Relaxed structures from a DFT study of Si(OEt)4 adsorbed on Si(111), with one H on each top Si atom

They can include metastable forms and reference structures, such as a clean host or a free molecule. Learned potentials proposed many of the starting structures, and made any amorphous part.

A slab (C8H38O4Si55), relaxed in r2SCAN+rVV10 with the first 27 atoms held:
105
Lattice="11.531 0 0 -5.7655 9.9862 0 0 0 34" pbc="T T F"
H 1.922 1.11 5
H 5.766 1.11 5
H 9.609 1.11 5
H 0 4.438 5
H 3.844 4.438 5
H 7.687 4.438 5
H -1.922 7.767 5
H 1.922 7.767 5
H 5.766 7.767 5
Si 1.922 1.11 6.496
Si 5.766 1.11 6.496
Si 9.609 1.11 6.496
Si 0 4.438 6.496
Si 3.844 4.438 6.496
Si 7.687 4.438 6.496
Si -1.922 7.767 6.496
Si 1.922 7.767 6.496
Si 5.766 7.767 6.496
Si 0 0 7.28
Si 3.844 0 7.28
Si 7.687 0 7.28
Si -1.922 3.329 7.28
Si 1.922 3.329 7.28
Si 5.766 3.329 7.28
Si -3.844 6.657 7.28
Si 0 6.657 7.28
Si 3.844 6.657 7.28
Si 7.688 -0.001 9.627
Si -1.922 3.329 9.629
Si 1.923 3.332 9.628
Si 5.766 3.331 9.63
Si -3.845 6.658 9.63
Si 0.003 6.656 9.631
Si 3.843 6.656 9.633
Si -5.764 9.984 9.629
Si -1.923 9.985 9.628
Si 0.003 2.219 10.407
Si 3.843 2.219 10.409
Si 7.688 2.217 10.413
Si -1.922 5.549 10.413
Si 1.923 5.547 10.429
Si 5.767 5.549 10.424
Si -3.842 8.876 10.421
Si 0.001 8.877 10.411
Si 3.844 8.877 10.416
Si 0.005 2.219 12.755
Si 3.843 2.221 12.756
Si 7.687 2.216 12.764
Si -1.922 5.549 12.764
Si 1.927 5.546 12.787
Si 5.765 5.55 12.779
Si -3.843 8.876 12.776
Si 0.004 8.878 12.759
Si 3.845 8.877 12.767
Si 1.925 1.112 13.528
Si 5.761 1.11 13.521
Si 9.616 1.113 13.519
Si -0.005 4.434 13.523
Si 3.85 4.43 13.542
Si 7.691 4.434 13.524
Si -1.913 7.768 13.527
Si 1.923 7.771 13.531
Si 5.763 7.771 13.541
H 1.923 1.124 15.024
H 5.742 1.116 15.016
H 9.638 1.132 15.014
H -0.04 4.413 15.017
H 3.871 4.407 15.034
H 7.704 4.409 15.02
H -1.886 7.77 15.022
H 1.918 7.786 15.024
H 5.743 7.793 15.035
H 5.963 5.668 16.338
H 1.863 4.473 16.443
H 3.515 8.951 16.417
H 7.728 0.923 16.608
H 0.53 6.588 16.58
H -3.785 7.419 16.582
H -3.167 5.812 16.992
H 1.131 9.392 16.989
O 3.118 5.941 17.059
C 7.679 0.093 17.317
C 1.959 5.141 17.303
C 6.251 6.065 17.319
C 7.665 6.595 17.293
C 3.245 9.372 17.394
C 0.708 5.978 17.468
H -0.159 5.33 17.618
H 9.809 0.08 17.678
O 5.367 7.132 17.666
H 6.156 5.249 18.046
H 2.128 4.525 18.192
Si 3.843 6.875 18.174
H 7.402 0.489 18.295
H 0.794 6.643 18.33
H -3.574 6.964 18.277
O 3.175 8.339 18.379
O 3.723 6.085 19.588
H 6.106 7.163 20.36
C 4.071 6.648 20.854
H 3.72 7.684 20.903
H 5.908 5.541 21.044
C 5.563 6.574 21.101
H 3.526 6.074 21.607
H 5.803 6.964 22.092

A slab (C8H38O4Si55), relaxed in r2SCAN+rVV10 with the first 27 atoms held:
105
Lattice="11.531 0 0 -5.7655 9.9862 0 0 0 34" pbc="T T F"
H 1.922 1.11 5
H 5.766 1.11 5
H 9.609 1.11 5
H 0 4.438 5
H 3.844 4.438 5
H 7.687 4.438 5
H -1.922 7.767 5
H 1.922 7.767 5
H 5.766 7.767 5
Si 1.922 1.11 6.496
Si 5.766 1.11 6.496
Si 9.609 1.11 6.496
Si 0 4.438 6.496
Si 3.844 4.438 6.496
Si 7.687 4.438 6.496
Si -1.922 7.767 6.496
Si 1.922 7.767 6.496
Si 5.766 7.767 6.496
Si 0 0 7.28
Si 3.844 0 7.28
Si 7.687 0 7.28
Si -1.922 3.329 7.28
Si 1.922 3.329 7.28
Si 5.766 3.329 7.28
Si -3.844 6.657 7.28
Si 0 6.657 7.28
Si 3.844 6.657 7.28
Si 0 0 9.63
Si 3.841 0.001 9.625
Si 7.692 0.003 9.627
Si -1.922 3.329 9.631
Si 1.921 3.329 9.629
Si 5.767 3.33 9.632
Si 0.001 6.655 9.627
Si 3.845 6.656 9.631
Si 7.686 6.656 9.631
Si 0.001 2.219 10.418
Si 3.844 2.219 10.411
Si 7.689 2.22 10.425
Si -1.921 5.548 10.416
Si 1.923 5.548 10.418
Si 5.766 5.547 10.427
Si -3.844 8.876 10.414
Si 0.002 8.878 10.393
Si 3.845 8.875 10.418
Si 0.003 8.88 12.733
Si 0.001 2.219 12.771
Si 3.841 2.221 12.76
Si 7.69 2.22 12.781
Si -1.921 5.548 12.768
Si 1.923 5.546 12.771
Si 5.763 5.545 12.783
Si -3.844 8.877 12.765
Si 3.848 8.873 12.77
Si 1.925 1.108 13.529
Si 5.761 1.103 13.515
Si 9.614 1.105 13.534
Si 0 4.439 13.534
Si 3.841 4.432 13.54
Si 7.69 4.441 13.541
Si -1.91 7.774 13.506
Si 1.914 7.772 13.514
Si 5.77 7.765 13.538
H 1.93 1.108 15.026
H 5.739 1.067 15.01
H 9.629 1.093 15.03
H -0.002 4.441 15.031
H 3.832 4.411 15.032
H 7.704 4.454 15.036
H -1.87 7.802 14.998
H 1.872 7.797 15.008
H 5.779 7.778 15.031
H -3.697 6.692 16.283
H 5.783 3.214 16.353
H 2.751 6.221 16.51
H 3.945 8.429 16.504
H 8.154 2.441 16.585
O 4.678 5.878 17.034
H -3.474 8.295 16.992
H 7.026 1.19 17.129
H -1.379 6.949 17.19
C -3.515 7.226 17.223
C 7.409 2.19 17.341
C 6.287 3.201 17.327
C 3.426 6.5 17.325
C 3.546 8.006 17.428
O 6.831 4.497 17.585
H 2.564 8.449 17.612
C -2.224 6.754 17.855
H -2.27 5.681 18.049
H 5.533 2.955 18.085
Si 5.921 5.757 18.072
O 6.919 7.035 18.119
H 4.209 8.289 18.248
H 7.9 2.175 18.315
H 3.024 6.084 18.254
H -2.05 7.277 18.797
O 5.261 5.595 19.548
H 7.524 4.234 20.267
H 6.675 6.539 20.727
C 6 5.678 20.767
C 6.772 4.404 21.04
H 6.099 3.546 21.062
H 5.268 5.861 21.558
H 7.28 4.469 22.004

A slab (C8H38O4Si55), relaxed in r2SCAN+rVV10 with the first 27 atoms held:
105
Lattice="11.531 0 0 -5.7655 9.9862 0 0 0 34" pbc="T T F"
H 1.922 1.11 5
H 5.766 1.11 5
H 9.609 1.11 5
H 0 4.438 5
H 3.844 4.438 5
H 7.687 4.438 5
H -1.922 7.767 5
H 1.922 7.767 5
H 5.766 7.767 5
Si 1.922 1.11 6.496
Si 5.766 1.11 6.496
Si 9.609 1.11 6.496
Si 0 4.438 6.496
Si 3.844 4.438 6.496
Si 7.687 4.438 6.496
Si -1.922 7.767 6.496
Si 1.922 7.767 6.496
Si 5.766 7.767 6.496
Si 0 0 7.28
Si 3.844 0 7.28
Si 7.687 0 7.28
Si -1.922 3.329 7.28
Si 1.922 3.329 7.28
Si 5.766 3.329 7.28
Si -3.844 6.657 7.28
Si 0 6.657 7.28
Si 3.844 6.657 7.28
Si 3.849 0.001 9.628
Si 11.527 0.003 9.627
Si -1.921 3.327 9.63
Si 1.923 3.331 9.632
Si 5.766 3.327 9.629
Si 0.003 6.657 9.632
Si 3.842 6.657 9.631
Si 7.687 6.655 9.624
Si 1.922 9.985 9.631
Si 0.002 2.221 10.42
Si 3.845 2.218 10.419
Si 7.688 2.218 10.418
Si -1.921 5.547 10.411
Si 1.923 5.548 10.43
Si 5.766 5.546 10.411
Si -3.844 8.877 10.392
Si 0.002 8.875 10.424
Si 3.844 8.876 10.42
Si -3.845 8.877 12.731
Si 0.002 2.223 12.774
Si 3.847 2.219 12.772
Si 7.688 2.218 12.771
Si -1.923 5.545 12.76
Si 1.925 5.548 12.787
Si 5.766 5.543 12.759
Si 0.004 8.874 12.78
Si 3.845 8.876 12.773
Si 1.925 1.098 13.517
Si 5.767 1.108 13.537
Si 9.613 1.111 13.533
Si -0.004 4.443 13.538
Si 3.851 4.436 13.539
Si 7.688 4.439 13.528
Si -1.935 7.768 13.507
Si 1.928 7.767 13.549
Si 5.777 7.764 13.508
H 1.931 1.049 15.012
H 5.769 1.114 15.034
H 9.611 1.119 15.03
H 3.872 4.437 15.032
H 7.688 4.446 15.024
H -0.034 4.452 15.031
H -1.993 7.777 14.999
H 1.942 7.779 15.045
H 5.817 7.767 15.001
H 0 6.81 16.249
H 1.215 2.895 16.317
H 4.162 6.64 16.436
H 3.653 2.499 16.718
H 4.013 9.116 16.722
H -1.001 9.03 16.82
O 2.052 4.616 17.026
C 1.7 3.244 17.233
H -1.498 6.607 17.159
C -0.473 6.982 17.224
H 5.576 8.523 17.306
C 3.98 7.084 17.422
C 2.933 2.422 17.535
C 4.499 8.501 17.482
C -0.453 8.455 17.57
H 0.573 8.822 17.607
H 2.666 1.37 17.659
O 2.574 7.098 17.673
H 0.971 3.157 18.047
Si 1.746 5.773 18.125
O 0.186 6.211 18.233
H 4.485 6.455 18.165
H 3.407 2.773 18.453
H -0.922 8.623 18.541
H 4.296 8.938 18.46
O 2.184 5.181 19.573
H 1.621 6.885 20.627
H -0.218 5.211 20.803
C 1.84 5.825 20.803
C 0.657 5.14 21.448
H 2.722 5.771 21.447
H 0.879 4.086 21.623
H 0.423 5.608 22.407

The free adsorbate (C8H20O4Si), relaxed in r2SCAN+rVV10:
33
C8H20O4Si
Si -0.073 -0.282 -0.039
C 3.733 -0.358 -1.1
C 2.389 -0.993 -0.831
O 1.443 0.035 -0.532
H 4.078 0.194 -0.224
H 3.665 0.336 -1.938
H 4.473 -1.123 -1.34
H 2.455 -1.689 0.013
H 2.042 -1.557 -1.703
C -3.151 -1.094 -1.145
C -1.951 -1.997 -0.952
O -0.724 -1.288 -1.134
H -4.075 -1.668 -1.049
H -3.163 -0.298 -0.399
H -3.131 -0.638 -2.136
H -1.965 -2.451 0.044
H -1.953 -2.802 -1.689
C 1.601 -0.401 2.939
C 0.114 -0.393 2.653
O -0.178 -1.02 1.404
H 1.984 -1.423 2.937
H 2.142 0.174 2.186
H 1.801 0.039 3.918
H -0.427 -0.956 3.417
H -0.276 0.63 2.651
C -1.832 3.21 -0.586
C -0.883 2.099 -0.966
O -0.827 1.151 0.102
H -1.496 3.702 0.328
H -1.884 3.954 -1.382
H -2.834 2.815 -0.414
H -1.222 1.6 -1.882
H 0.123 2.49 -1.151
